Relaxed point defects in Ba3Sc2O5Cu2Te2 (I4/mmm)

Each is one defect in a periodic cell, named by the atoms that it adds and removes. Nearby atoms may have rearranged, and its site needn't be the most stable one. Unless it was free, the lattice is the bulk crystal's, which may come from another functional.

Cu in place of one Te atom (Ba15Cu11O25Sc10Te9, charge +1), loosely relaxed in r2SCAN:
70
Lattice="8.4724 4.2362 0 4.2362 -8.4724 0 2.1181 2.1181 -14.5458" pbc="T T T"
O 6.365 -2.139 -14.538
O 10.607 -2.12 -14.539
Ba 8.478 -0.003 -14.535
O 6.348 2.115 -14.539
Sc 6.359 -6.359 -12.594
Sc 6.367 -2.125 -12.565
Sc 10.598 -2.122 -12.566
Sc 6.358 2.11 -12.566
Sc 10.588 2.119 -12.575
O 6.364 -4.25 -12.287
O 10.596 -4.242 -12.308
O 4.24 -2.122 -12.315
O 8.486 -2.124 -12.303
O 12.724 -2.118 -12.286
O 6.363 -0.01 -12.313
O 10.594 0.004 -12.315
O 4.23 2.111 -12.288
O 8.471 2.116 -12.307
O 10.588 4.241 -12.29
Ba 8.486 -4.255 -10.615
Ba 4.239 -0.004 -10.635
Ba 8.477 0 -10.613
Ba 12.718 0.001 -10.631
Ba 8.471 4.242 -10.613
Te 6.395 -2.214 -8.823
Te 10.687 -2.085 -8.812
Te 6.273 2.073 -8.801
Te 10.57 2.203 -8.804
Cu 6.357 -6.344 -8.718
Cu 6.332 -4.394 -7.333
Cu 10.581 -4.23 -7.285
Cu 12.885 -2.167 -7.311
Cu 4.252 -2.099 -7.289
Cu 8.536 -2.017 -7.282
Cu 6.445 -0.103 -7.276
Cu 10.501 0.053 -7.278
Cu 2.148 0.179 -7.333
Cu 8.429 2.008 -7.286
Cu 4.073 2.138 -7.307
Te 4.235 -4.264 -5.81
Te 8.441 -4.222 -5.799
Te 4.241 0.025 -5.79
Te 8.505 4.209 -5.801
Te 8.473 -0.004 -5.645
Ba 6.363 -6.358 -3.928
Ba 2.137 -2.121 -3.923
Ba 6.344 -2.125 -3.914
Ba 10.598 -2.131 -3.924
Ba 6.348 2.128 -3.926
O 8.481 2.117 -2.253
O 4.246 -6.359 -2.248
O 6.361 -4.241 -2.23
O 10.595 -4.239 -2.249
O 4.238 -2.125 -2.235
O 8.472 -2.123 -2.237
O 2.125 -0.004 -2.242
O 6.352 0.004 -2.238
O 10.6 -0.009 -2.231
O 4.24 2.118 -2.23
Sc 4.245 -4.249 -1.961
Sc 8.476 -4.236 -1.963
Sc 4.238 0.002 -1.963
Sc 8.473 -0.001 -1.981
Sc 8.482 4.233 -1.977
Ba 6.366 -6.352 -0.001
Ba 2.129 -2.133 -0.003
Ba 10.586 -2.112 -0.005
O 0.006 -0.006 -0.009
O 8.47 0.011 -0.004
Ba 6.355 2.111 -0.001

Cu in place of one Te atom (Ba15Cu11O25Sc10Te9, charge -1), loosely relaxed in r2SCAN:
70
Lattice="8.4724 4.2362 0 4.2362 -8.4724 0 2.1181 2.1181 -14.5458" pbc="T T T"
Ba 8.449 -4.271 -14.511
O 10.535 -2.114 -14.544
Ba 4.214 0.021 -14.508
Ba 8.477 -0.003 -14.544
Ba 12.743 -0.037 -14.505
O 2.129 2.113 -14.533
Ba 8.51 4.26 -14.507
Sc 6.359 -2.107 -12.572
Sc 10.578 -2.13 -12.568
Sc 6.378 2.117 -12.571
Sc 10.598 2.093 -12.574
Sc 6.361 -6.362 -12.466
O 6.363 -4.208 -12.401
O 12.681 -2.125 -12.411
O 4.275 2.111 -12.406
O 10.591 4.195 -12.405
O 10.596 -4.243 -12.312
O 4.243 -2.124 -12.315
O 8.465 -2.118 -12.276
O 6.369 0.007 -12.285
O 10.589 -0.019 -12.284
O 8.492 2.104 -12.28
Ba 8.461 -4.294 -10.602
Ba 4.196 0.016 -10.617
Ba 8.482 -0.004 -10.574
Ba 12.756 -0.035 -10.617
Ba 8.496 4.277 -10.599
Cu 6.364 -6.368 -9.243
Te 6.398 -2.26 -8.771
Te 10.736 -2.09 -8.769
Te 6.215 2.07 -8.76
Te 10.561 2.242 -8.757
Cu 6.348 -4.598 -7.373
Cu 2.132 0.379 -7.365
Cu 10.578 -4.233 -7.268
Cu 4.254 -2.089 -7.258
Cu 13.149 -2.132 -7.329
Cu 8.565 -2.038 -7.264
Cu 6.415 -0.123 -7.267
Cu 10.526 0.067 -7.27
Cu 3.819 2.132 -7.338
Cu 8.375 2.066 -7.264
Te 4.225 -4.244 -5.751
Te 8.459 -4.22 -5.745
Te 4.248 0.023 -5.731
Te 8.486 4.224 -5.745
Te 8.475 0.006 -5.649
Ba 6.351 -6.357 -3.935
Ba 2.138 -2.107 -3.914
Ba 6.339 -2.128 -3.938
Ba 10.607 -2.14 -3.92
Ba 6.356 2.135 -3.914
O 6.351 -4.236 -2.251
O 4.241 -6.355 -2.214
O 10.59 -4.241 -2.193
O 4.245 -2.115 -2.239
O 8.469 -2.13 -2.25
O 2.13 0.001 -2.209
O 6.366 -0.005 -2.242
O 10.598 -0.009 -2.236
O 4.239 2.118 -2.245
O 8.486 2.11 -2.211
Sc 4.238 -4.233 -1.967
Sc 8.462 -4.243 -1.966
Sc 4.254 0.006 -1.968
Sc 8.482 -0.017 -1.971
Sc 8.481 4.233 -1.94
O 4.256 -4.191 -0.001
O 8.47 -0.059 -0.003
O 4.294 -0.009 -0.001

Cu in place of one Te atom (Ba15Cu11O25Sc10Te9, charge -3), relaxed in r2SCAN:
70
Lattice="8.4724 4.2362 0 4.2362 -8.4724 0 2.1181 2.1181 -14.5458" pbc="T T T"
Ba 8.44 -4.268 -14.465
O 6.349 -2.051 -14.529
O 10.523 -2.097 -14.543
Ba 12.747 -0.053 -14.464
Ba 4.203 0.025 -14.461
Ba 8.481 0 -14.511
O 10.616 2.039 -14.53
O 2.147 2.112 -14.526
O 6.4 2.088 -14.54
Ba 8.518 4.265 -14.465
Sc 10.574 -2.13 -12.564
Sc 6.378 2.119 -12.559
Sc 6.339 -2.099 -12.541
Sc 10.621 2.086 -12.543
Sc 6.363 -6.362 -12.425
O 6.355 -4.202 -12.415
O 10.596 -4.242 -12.356
O 12.678 -2.129 -12.438
O 4.281 2.118 -12.417
O 10.601 4.19 -12.414
O 4.244 -2.12 -12.292
O 8.456 -2.093 -12.316
O 6.354 0.018 -12.268
O 10.604 -0.029 -12.269
O 8.5 2.081 -12.327
Ba 8.465 -4.269 -10.553
Ba 8.48 -0.002 -10.556
Ba 8.489 4.259 -10.554
Ba 12.791 -0.101 -10.526
Ba 4.171 0.1 -10.526
Cu 6.358 -6.371 -9.332
Te 6.37 -2.161 -8.798
Te 10.605 2.161 -8.815
Te 10.613 -2.12 -8.746
Te 6.346 2.122 -8.746
Cu 6.451 -4.616 -7.57
Cu 13.086 -2.19 -7.567
Cu 2.032 0.361 -7.57
Cu 3.866 2.171 -7.567
Cu 4.252 -2.089 -7.252
Cu 6.358 -0.05 -7.269
Cu 10.557 0.063 -7.268
Cu 8.5 2.123 -7.255
Cu 10.587 -4.227 -7.178
Cu 8.478 -2.119 -7.229
Te 4.272 -4.288 -5.807
Te 4.2 0.055 -5.773
Te 8.468 0 -5.663
Te 8.474 -4.232 -5.638
Te 8.477 4.217 -5.634
Ba 6.331 -2.114 -3.953
Ba 6.344 -6.356 -3.94
Ba 2.144 -2.125 -3.928
Ba 10.617 -2.129 -3.921
Ba 6.349 2.115 -3.906
O 4.244 -6.35 -2.186
O 6.34 -4.226 -2.238
O 4.243 -2.116 -2.242
O 8.468 -2.124 -2.235
O 2.134 -0.009 -2.208
O 6.365 -0.012 -2.214
O 10.6 -0.007 -2.232
O 4.231 2.113 -2.221
O 8.486 2.097 -2.173
O 10.589 -4.242 -2.139
Sc 8.461 -4.234 -1.97
Sc 4.247 0.004 -1.958
Sc 8.488 -0.022 -1.951
Sc 4.235 -4.23 -1.947
Sc 8.48 4.224 -1.935

Cu in place of one Te atom (Ba15Cu11O25Sc10Te9, charge -2, atomic moments summing to 0.5 μB), relaxed in r2SCAN:
70
Lattice="8.4724 4.2362 0 4.2362 -8.4724 0 2.1181 2.1181 -14.5458" pbc="T T T"
Ba 8.442 -4.27 -14.482
O 6.362 -2.064 -14.534
O 10.52 -2.105 -14.542
Ba 4.211 0.027 -14.481
Ba 8.475 0.002 -14.526
Ba 12.742 -0.042 -14.482
O 2.139 2.114 -14.526
O 6.408 2.107 -14.542
O 10.601 2.056 -14.538
Ba 8.514 4.267 -14.479
Sc 6.349 -2.105 -12.551
Sc 10.569 -2.128 -12.563
Sc 6.381 2.123 -12.563
Sc 10.608 2.096 -12.555
Sc 6.362 -6.361 -12.441
O 6.356 -4.206 -12.4
O 12.675 -2.123 -12.425
O 4.281 2.116 -12.41
O 10.596 4.197 -12.403
O 10.594 -4.24 -12.324
O 4.243 -2.121 -12.302
O 8.458 -2.108 -12.289
O 6.365 0.014 -12.274
O 10.592 -0.02 -12.273
O 8.497 2.099 -12.3
Ba 8.468 -4.298 -10.563
Ba 12.756 -0.066 -10.572
Ba 8.48 -0.002 -10.565
Ba 4.203 0.053 -10.572
Ba 8.486 4.282 -10.567
Cu 6.367 -6.375 -9.306
Te 6.37 -2.253 -8.785
Te 10.642 -2.095 -8.771
Te 6.32 2.078 -8.755
Te 10.597 2.229 -8.783
Cu 13.087 -2.183 -7.473
Cu 2.125 0.405 -7.457
Cu 3.876 2.151 -7.473
Cu 6.359 -4.677 -7.446
Cu 10.586 -4.226 -7.255
Cu 4.255 -2.088 -7.254
Cu 8.494 -2.066 -7.255
Cu 6.406 -0.125 -7.266
Cu 10.535 0.071 -7.269
Cu 8.472 2.089 -7.247
Te 4.242 -4.267 -5.778
Te 8.461 -4.235 -5.719
Te 4.234 0.04 -5.748
Te 8.486 4.235 -5.708
Te 8.475 0.002 -5.644
Ba 6.352 -6.353 -3.946
Ba 2.139 -2.11 -3.918
Ba 6.337 -2.128 -3.945
Ba 10.607 -2.138 -3.92
Ba 6.35 2.133 -3.915
O 4.242 -6.351 -2.203
O 6.343 -4.232 -2.249
O 10.587 -4.24 -2.163
O 4.244 -2.113 -2.24
O 8.466 -2.127 -2.245
O 2.132 0.002 -2.21
O 6.366 -0.005 -2.23
O 10.597 -0.006 -2.234
O 4.234 2.119 -2.238
O 8.484 2.108 -2.198
Sc 4.233 -4.231 -1.954
Sc 8.457 -4.238 -1.965
Sc 4.252 0.01 -1.963
Sc 8.485 -0.017 -1.961
Sc 8.48 4.232 -1.933

Cu in place of one Te atom (Ba15Cu11O25Sc10Te9, charge -4, atomic moments summing to 0.5 μB), loosely relaxed in r2SCAN:
70
Lattice="8.4724 4.2362 0 4.2362 -8.4724 0 2.1181 2.1181 -14.5458" pbc="T T T"
Ba 8.437 -4.275 -14.463
O 6.358 -2.066 -14.534
O 10.518 -2.11 -14.54
Ba 12.75 -0.052 -14.456
Ba 4.207 0.03 -14.456
Ba 8.471 -0.004 -14.51
O 10.601 2.036 -14.525
O 2.145 2.114 -14.522
O 6.412 2.112 -14.537
Ba 8.524 4.265 -14.457
Sc 10.573 -2.135 -12.558
Sc 6.381 2.126 -12.553
Sc 6.343 -2.102 -12.546
Sc 10.619 2.083 -12.54
Sc 6.364 -6.363 -12.4
O 6.359 -4.201 -12.423
O 12.674 -2.132 -12.446
O 4.287 2.119 -12.427
O 10.6 4.184 -12.425
O 10.597 -4.241 -12.341
O 4.245 -2.124 -12.334
O 8.455 -2.1 -12.315
O 6.369 0.019 -12.295
O 10.594 -0.034 -12.28
O 8.502 2.084 -12.319
Ba 8.449 -4.265 -10.53
Ba 12.791 -0.086 -10.517
Ba 8.478 -0.005 -10.548
Ba 4.185 0.078 -10.517
Ba 8.507 4.251 -10.532
Cu 6.364 -6.372 -9.405
Te 6.351 -2.122 -8.78
Te 10.63 2.112 -8.804
Te 10.608 -2.13 -8.742
Te 6.362 2.129 -8.736
Cu 6.401 -4.622 -7.675
Cu 13.118 -2.141 -7.671
Cu 2.067 0.372 -7.67
Cu 3.834 2.141 -7.672
Cu 8.533 2.147 -7.258
Cu 10.578 -4.231 -7.179
Cu 4.247 -2.098 -7.183
Cu 8.474 -2.123 -7.236
Cu 6.33 -0.032 -7.234
Cu 10.598 0.035 -7.238
Te 4.256 -4.267 -5.716
Te 8.454 -4.238 -5.651
Te 4.198 0.041 -5.702
Te 8.472 0.004 -5.668
Te 8.489 4.229 -5.649
Ba 6.347 -6.358 -3.95
Ba 2.133 -2.116 -3.917
Ba 6.337 -2.116 -3.95
Ba 10.602 -2.135 -3.913
Ba 6.35 2.123 -3.907
O 4.24 -6.353 -2.184
O 6.339 -4.229 -2.231
O 4.242 -2.112 -2.201
O 8.464 -2.125 -2.22
O 2.133 -0.002 -2.188
O 6.37 -0.009 -2.204
O 10.59 -0.008 -2.209
O 4.231 2.118 -2.226
O 8.481 2.097 -2.157
O 10.586 -4.244 -2.129
Sc 4.231 -4.23 -1.959
Sc 8.458 -4.238 -1.969
Sc 4.251 0.008 -1.963
Sc 8.485 -0.022 -1.944
Sc 8.478 4.227 -1.931

Cu in place of one Ba atom (Ba14Cu11O25Sc10Te10, charge -1), loosely relaxed in r2SCAN:
70
Lattice="8.4724 4.2362 0 4.2362 -8.4724 0 2.1181 2.1181 -14.5458" pbc="T T T"
Ba 8.475 -4.236 -14.437
Sc 6.359 -6.372 -12.616
Sc 6.355 -2.102 -12.615
Sc 10.596 -2.099 -12.614
Sc 6.359 2.104 -12.611
Sc 10.594 2.117 -12.606
O 6.368 -4.234 -12.367
O 10.586 -4.235 -12.377
O 4.245 -2.112 -12.365
O 12.714 -2.116 -12.363
O 8.473 2.106 -12.361
O 8.478 -2.113 -12.338
O 6.366 0 -12.306
O 10.592 0.007 -12.313
O 4.24 2.122 -12.341
O 10.602 4.229 -12.322
Ba 8.486 -4.223 -10.614
Ba 4.254 0.003 -10.623
Ba 8.488 -0.005 -10.598
Ba 12.718 0.004 -10.638
Ba 8.474 4.232 -10.65
Te 6.379 -6.355 -8.864
Te 6.367 -2.117 -8.82
Te 10.623 -2.123 -8.838
Te 6.381 2.129 -8.844
Te 10.614 2.127 -8.839
Cu 6.367 -4.239 -7.28
Cu 8.532 -2.267 -7.257
Cu 12.768 -2.123 -7.277
Cu 2.05 0.003 -7.281
Cu 6.194 -0.001 -7.258
Cu 10.689 0.027 -7.267
Cu 4.275 2.114 -7.284
Cu 8.494 2.244 -7.265
Cu 10.552 -4.242 -7.181
Cu 4.248 -2.104 -7.172
Te 8.452 -0.003 -5.814
Te 4.282 -4.292 -5.678
Te 4.135 0.061 -5.672
Te 8.488 4.297 -5.662
Te 8.409 -4.322 -5.647
Ba 2.108 -2.107 -3.991
Ba 6.343 -2.144 -3.991
Ba 10.572 -2.125 -3.978
Ba 6.354 2.114 -3.968
Cu 6.314 -6.351 -2.901
O 6.341 -4.403 -2.319
O 10.585 -4.239 -2.262
O 4.225 -2.119 -2.282
O 8.436 -2.136 -2.269
O 6.361 -0.017 -2.261
O 10.572 0.006 -2.262
O 2.117 0.167 -2.32
O 8.499 2.129 -2.263
O 4.08 -6.349 -2.074
O 4.386 2.111 -2.05
Sc 4.228 -4.274 -2.035
Sc 8.458 -4.289 -2.032
Sc 4.228 0.043 -2.03
Sc 8.469 -0.007 -2.016
Sc 8.473 4.283 -2.035
Ba 2.12 -2.138 -0.059
Ba 6.346 -2.099 -0.062
Ba 10.59 -2.133 -0.074
Ba 6.356 2.129 -0.073
O 4.263 -4.162 -0.04
O 8.441 -4.172 -0.036
O 4.204 -0.082 -0.035
O 8.472 -0.005 -0.033
O 8.502 4.181 -0.039

Cu in place of one Sc atom (Ba15Cu11O25Sc9Te10, charge -2), loosely relaxed in r2SCAN:
70
Lattice="8.4724 4.2362 0 4.2362 -8.4724 0 2.1181 2.1181 -14.5458" pbc="T T T"
Ba 8.363 -4.344 -14.44
Ba 12.814 -0.116 -14.437
Ba 4.134 0.114 -14.436
Ba 8.594 4.337 -14.438
Cu 6.359 -6.364 -12.567
Sc 6.344 -2.083 -12.577
Sc 10.556 -2.141 -12.575
Sc 6.404 2.136 -12.579
Sc 10.615 2.073 -12.574
O 6.352 -4.116 -12.381
O 12.594 -2.124 -12.385
O 4.372 2.12 -12.378
O 10.6 4.106 -12.38
O 10.598 -4.238 -12.3
O 4.244 -2.121 -12.305
O 8.455 -2.106 -12.286
O 6.375 0.021 -12.288
O 10.585 -0.028 -12.282
O 8.504 2.1 -12.288
Ba 8.386 -4.319 -10.705
Ba 12.794 -0.089 -10.701
Ba 4.158 0.086 -10.706
Ba 8.571 4.315 -10.703
Ba 8.481 0.002 -10.621
Te 6.328 -2.074 -8.872
Te 10.542 -2.144 -8.866
Te 6.393 2.149 -8.868
Te 10.616 2.084 -8.858
Te 6.355 -6.355 -8.641
Cu 10.583 -4.225 -7.284
Cu 6.364 -4.12 -7.252
Cu 4.243 -2.099 -7.284
Cu 8.415 -2.106 -7.278
Cu 12.585 -2.139 -7.251
Cu 6.323 0.046 -7.288
Cu 10.571 -0.043 -7.29
Cu 8.508 2.143 -7.281
Cu 2.108 -0.093 -7.248
Cu 4.359 2.132 -7.249
Te 4.217 -4.23 -5.714
Te 8.488 -4.227 -5.699
Te 4.231 0.002 -5.697
Te 8.463 0.004 -5.722
Te 8.464 4.23 -5.69
Ba 6.348 -6.353 -3.907
Ba 2.124 -2.12 -3.896
Ba 6.349 -2.117 -3.927
Ba 10.595 -2.12 -3.893
Ba 6.359 2.107 -3.892
O 6.344 -4.225 -2.273
O 4.248 -2.11 -2.266
O 8.462 -2.133 -2.272
O 6.369 -0.017 -2.262
O 10.59 -0.003 -2.275
O 4.237 2.116 -2.288
O 4.236 -6.339 -2.241
O 10.575 -4.244 -2.228
O 2.137 0 -2.24
O 8.478 2.094 -2.238
Sc 8.454 -4.256 -1.963
Sc 4.224 -4.219 -1.964
Sc 4.254 0.013 -1.966
Sc 8.489 -0.025 -1.956
Sc 8.473 4.235 -1.994
O 8.481 4.236 -0.084
O 4.262 -4.191 -0.012
O 8.421 -4.224 -0.01
Ba 6.357 -2.122 -0.017
O 8.456 -0.059 -0.007
O 4.292 -0.016 -0.014

Sc in place of one O atom (Ba15Cu10O24Sc11Te10, charge +1, atomic moments summing to 1.2 μB), loosely relaxed in r2SCAN:
70
Lattice="8.4724 4.2362 0 4.2362 -8.4724 0 2.1181 2.1181 -14.5458" pbc="T T T"
Sc 10.491 -2.208 -12.713
O 12.681 -2.135 -12.688
Sc 2.211 2.001 -12.682
Sc 10.589 2.122 -12.66
Sc 6.366 -2.04 -12.641
Sc 6.358 2.121 -12.625
O 10.628 -0.056 -12.472
O 10.597 -4.25 -12.355
O 8.504 2.103 -12.386
O 8.426 -2.159 -12.344
O 6.33 0.001 -12.302
O 4.234 2.144 -12.337
O 10.632 4.195 -12.324
O 4.245 -2.3 -12.231
Sc 12.701 -0.194 -12.088
Ba 8.554 0.03 -10.658
Ba 8.493 4.343 -10.681
Ba 8.422 -4.226 -10.597
Ba 4.261 -0.05 -10.602
Ba 4.37 -4.04 -9.307
Te 6.373 2.189 -8.9
Te 10.597 -2.157 -8.808
Te 6.504 -6.409 -8.702
Te 10.458 2.262 -8.694
Te 6.58 -1.883 -8.607
Cu 12.768 -2.367 -7.256
Cu 10.353 -0.026 -7.265
Cu 6.728 -4.165 -7.249
Cu 10.644 -4.231 -7.215
Cu 4.244 -1.766 -7.236
Cu 6.287 0.267 -7.158
Cu 8.315 2.034 -7.185
Cu 4.374 2.148 -7.185
Cu 8.686 -2.2 -7.082
Cu 2.174 0.07 -7.077
Te 4.277 -4.226 -5.912
Te 8.433 -0.018 -5.596
Te 8.484 4.155 -5.613
Te 8.58 -4.28 -5.545
Te 4.272 0.078 -5.527
Ba 10.658 -2.086 -4.051
Ba 6.324 -6.345 -3.99
Ba 2.179 -2.16 -4.008
Ba 6.354 -2.151 -4
Ba 6.392 2.107 -3.907
O 4.261 -6.363 -2.263
O 6.348 -4.242 -2.327
O 4.258 -2.127 -2.278
O 8.483 -2.127 -2.3
O 2.149 -0.023 -2.3
O 10.631 -0.015 -2.299
O 4.239 2.102 -2.273
O 8.522 2.095 -2.295
O 10.608 -4.248 -2.232
O 6.377 -0.017 -2.219
Sc 8.45 -4.267 -2.08
Sc 8.481 0.001 -2.062
Sc 8.53 4.185 -2.069
Sc 4.279 -4.213 -2.032
Sc 4.252 -0.004 -2.043
Ba 10.616 -2.139 -0.512
Ba 2.152 -2.123 -0.164
Ba 6.356 -6.404 -0.13
O 8.32 -4.305 -0.115
O 4.247 -4.178 -0.062
Ba 6.388 -2.094 -0.121
O 0.135 -0.099 -0.101
O 4.225 -0.023 -0.051
O 8.538 0.03 -0.075
Ba 6.344 2.123 -0.099

Sc in place of one O atom (Ba15Cu10O24Sc11Te10, charge +3), loosely relaxed in r2SCAN:
70
Lattice="8.4724 4.2362 0 4.2362 -8.4724 0 2.1181 2.1181 -14.5458" pbc="T T T"
Sc 10.546 -2.191 -12.661
Sc 6.458 -1.935 -12.656
Sc 2.244 1.941 -12.68
Sc 10.553 2.143 -12.666
Sc 6.374 2.133 -12.629
O 10.654 -4.213 -12.372
O 4.326 -2.271 -12.372
O 12.792 -2.011 -12.411
O 8.526 2.078 -12.368
O 8.499 -2.121 -12.334
O 6.363 0.035 -12.307
O 4.245 2.158 -12.343
O 10.641 4.173 -12.342
O 10.795 -0.019 -12.185
Sc 12.764 -0.026 -12.177
Ba 8.452 -4.243 -10.589
Ba 4.269 -0.069 -10.604
Ba 8.566 0.011 -10.582
Ba 8.476 4.284 -10.636
Ba 4.165 -4.225 -9.298
Te 6.36 2.091 -8.937
Te 6.488 -6.431 -8.769
Te 10.516 -2.289 -8.651
Te 6.461 -1.998 -8.723
Te 10.45 2.234 -8.666
Cu 6.646 -4.213 -7.265
Cu 4.231 -1.772 -7.255
Cu 10.657 -4.486 -7.172
Cu 12.812 -2.405 -7.231
Cu 10.306 -0.048 -7.201
Cu 6.29 0.13 -7.19
Cu 8.279 2.042 -7.189
Cu 4.374 2.162 -7.234
Cu 8.456 -2.099 -7.084
Cu 2.171 0.068 -7.095
Te 4.265 -4.214 -5.936
Te 8.545 -4.256 -5.613
Te 8.386 0.02 -5.578
Te 4.26 0.098 -5.578
Te 8.502 4.145 -5.604
Ba 10.641 -2.08 -4.145
Ba 6.329 -6.332 -3.994
Ba 2.183 -2.147 -4.011
Ba 6.345 -2.143 -4.011
Ba 6.356 2.14 -3.912
O 4.25 -6.347 -2.296
O 6.366 -4.227 -2.296
O 10.608 -4.221 -2.269
O 4.262 -2.12 -2.266
O 8.491 -2.113 -2.328
O 2.144 -0.007 -2.278
O 10.63 -0.007 -2.303
O 8.513 2.111 -2.259
O 6.368 0.003 -2.228
O 4.228 2.126 -2.221
Sc 8.456 -4.243 -2.071
Sc 8.465 0.019 -2.079
Sc 8.528 4.203 -2.075
Sc 4.292 -4.211 -2.036
Sc 4.244 0.009 -2.043
Ba 10.605 -2.118 -0.644
Ba 6.378 -6.385 -0.157
Ba 2.163 -2.137 -0.198
Ba 6.374 -2.063 -0.192
O 4.304 -4.197 -0.056
O 8.462 -4.186 -0.065
O 0.079 -0.031 -0.077
O 8.509 -0.049 -0.072
Ba 6.337 2.125 -0.15
O 4.241 -0.011 -0.048

Sc in place of one O atom (Ba15Cu10O24Sc11Te10, charge +5), loosely relaxed in r2SCAN:
70
Lattice="8.4724 4.2362 0 4.2362 -8.4724 0 2.1181 2.1181 -14.5458" pbc="T T T"
Sc 6.069 -1.532 -12.811
Sc 2.082 1.595 -12.786
Sc 11.068 -2.062 -12.666
Sc 10.605 1.926 -12.669
Sc 6.636 2.272 -12.65
O 8.583 2.081 -12.382
O 7.548 -5.448 -12.277
O 4.633 -2.844 -12.294
O 10.764 -4.097 -12.215
O 13.072 -1.725 -12.233
O 10.466 -0.185 -12.178
O 6.084 0.36 -12.167
O 10.89 3.934 -12.234
O 7.474 -2.68 -12.085
Sc 6.164 -4.134 -11.686
Ba 8.403 -0.07 -10.512
Ba 8.552 4.17 -10.397
Ba 8.891 -4.2 -10.263
Ba 4.192 -0.019 -10.252
Ba 12.207 -0.03 -10.024
Te 6.337 -6.183 -8.996
Te 6.299 -2.299 -8.952
Te 6.397 1.987 -8.732
Te 10.476 2.222 -8.566
Te 10.564 -2.18 -8.386
Cu 6.42 -0.231 -7.264
Cu 4.119 2.211 -7.288
Cu 6.374 -4.249 -7.178
Cu 4.332 -2.183 -7.208
Cu 8.184 -2.163 -7.177
Cu 12.94 -2.065 -7.171
Cu 2.097 0.317 -7.212
Cu 10.624 -4.476 -7.102
Cu 10.635 0.099 -7.067
Cu 8.352 2.145 -7.072
Te 4.265 0.028 -5.849
Te 8.468 -4.258 -5.666
Te 8.462 -0.034 -5.696
Te 8.52 4.286 -5.659
Te 4.307 -4.241 -5.626
Ba 2.155 -2.107 -4.121
Ba 10.609 -2.121 -4.07
Ba 6.373 2.097 -4.07
Ba 6.412 -6.37 -3.952
Ba 6.374 -2.093 -4.018
O 8.506 2.08 -2.358
O 10.621 -4.25 -2.335
O 4.258 -2.077 -2.344
O 8.518 -2.131 -2.282
O 2.145 -0.018 -2.275
O 10.628 0.008 -2.334
O 4.288 2.113 -2.262
O 4.271 -6.347 -2.2
O 6.409 -4.218 -2.218
O 6.387 -0.012 -2.22
Sc 4.287 -4.202 -2.13
Sc 8.527 -4.246 -2.071
Sc 4.243 0.007 -2.051
Sc 8.532 -0.02 -2.117
Sc 8.487 4.231 -2.14
Ba 2.103 -2.085 -0.497
Ba 10.656 -2.09 -0.376
Ba 6.387 2.028 -0.421
Ba 6.468 -2.105 -0.334
O 8.444 3.989 -0.153
Ba 6.385 -6.291 -0.136
O 4.214 -4.004 -0.147
O 8.593 -0.103 -0.072
O 8.617 -4.219 -0.031
O 4.22 0.075 -0.031

Sc in place of one O atom (Ba15Cu10O24Sc11Te10, charge -1), loosely relaxed in r2SCAN:
70
Lattice="8.4724 4.2362 0 4.2362 -8.4724 0 2.1181 2.1181 -14.5458" pbc="T T T"
Sc 10.508 -2.198 -12.709
O 12.685 -2.111 -12.663
Sc 2.199 2.02 -12.652
Sc 10.594 2.115 -12.671
Sc 6.352 -2.068 -12.602
O 10.637 -0.052 -12.621
Sc 6.344 2.107 -12.612
O 10.596 -4.255 -12.381
O 8.438 -2.148 -12.373
O 8.49 2.1 -12.427
O 4.219 -2.282 -12.289
O 6.322 -0.007 -12.301
O 4.229 2.151 -12.33
O 10.623 4.197 -12.345
Sc 12.683 -0.188 -11.945
Ba 8.488 4.36 -10.665
Ba 8.411 -4.18 -10.581
Ba 4.264 -0.09 -10.571
Ba 8.619 0.077 -10.642
Ba 4.408 -3.881 -9.273
Te 6.429 -6.402 -8.855
Te 10.678 -2.081 -8.889
Te 6.309 2.245 -8.869
Te 6.723 -1.795 -8.589
Te 10.378 2.322 -8.623
Cu 6.751 -4.166 -7.343
Cu 4.297 -1.635 -7.327
Cu 10.367 -0.02 -7.267
Cu 10.679 -4.082 -7.241
Cu 12.786 -2.372 -7.247
Cu 6.247 0.316 -7.152
Cu 4.191 2.044 -7.239
Cu 8.248 2.001 -7.166
Cu 8.837 -2.233 -7.083
Cu 2.234 0.202 -7.085
Te 4.289 -4.264 -5.941
Te 8.572 -4.346 -5.587
Te 8.436 -0.045 -5.575
Te 8.5 4.129 -5.617
Te 4.286 0.046 -5.459
Ba 6.309 -6.368 -3.989
Ba 2.182 -2.191 -4.026
Ba 6.358 -2.199 -4.012
Ba 10.653 -2.123 -4.044
Ba 6.397 2.093 -3.909
O 4.251 -6.381 -2.252
O 6.343 -4.27 -2.304
O 4.253 -2.153 -2.272
O 8.47 -2.151 -2.292
O 2.143 -0.045 -2.294
O 10.626 -0.037 -2.29
O 4.236 2.075 -2.265
O 8.522 2.083 -2.293
O 10.604 -4.269 -2.225
O 6.373 -0.036 -2.2
Sc 8.451 -4.295 -2.081
Sc 8.478 -0.017 -2.069
Sc 8.529 4.169 -2.059
Sc 4.266 -4.24 -2.007
Sc 4.252 -0.032 -2.042
Ba 10.607 -2.169 -0.438
Ba 6.361 -6.416 -0.105
O 8.345 -4.348 -0.12
Ba 2.141 -2.145 -0.134
Ba 6.387 -2.121 -0.096
O 0.128 -0.099 -0.09
O 8.533 0.054 -0.092
Ba 6.34 2.103 -0.069
O 4.236 -4.19 -0.044
O 4.198 -0.045 -0.045
